Relaxed point defects in LaNi8P24 (Pm-3)

Each is one defect in a periodic cell, named by the atoms that it adds and removes. Nearby atoms may have rearranged, and its site needn't be the most stable one. Unless it was free, the lattice is the bulk crystal's, which may come from another functional.

One interstitial He atom (HeLaNi8P24), relaxed in r2SCAN with the lattice free:
34
Lattice="7.8625 0 0 0 7.8625 0 7.8625 7.8625 7.8625" pbc="T T T"
La 0 0 0
P 2.821 1.14 0
P 5.042 1.14 0
P 2.821 6.723 0
P 5.042 6.723 0
P 7.862 2.821 1.14
P 2.819 3.931 1.118
P 5.043 3.931 1.118
P 7.862 5.042 1.14
Ni 1.96 1.96 1.96
Ni 5.902 1.96 1.96
Ni 1.96 5.902 1.96
Ni 5.902 5.902 1.96
P 3.931 6.744 2.819
P 6.723 7.862 2.821
P 9.002 7.862 2.821
P 3.931 8.981 2.819
He 3.931 3.931 3.931
P 6.744 5.043 3.931
P 8.981 5.043 3.931
P 6.744 10.682 3.931
P 8.981 10.682 3.931
P 11.794 6.744 5.043
P 6.723 7.862 5.042
P 9.002 7.862 5.042
P 11.794 8.981 5.043
Ni 5.902 5.902 5.902
Ni 9.823 5.902 5.902
Ni 5.902 9.823 5.902
Ni 9.823 9.823 5.902
P 7.862 10.683 6.723
P 10.682 11.794 6.744
P 12.906 11.794 6.744
P 7.862 12.904 6.723
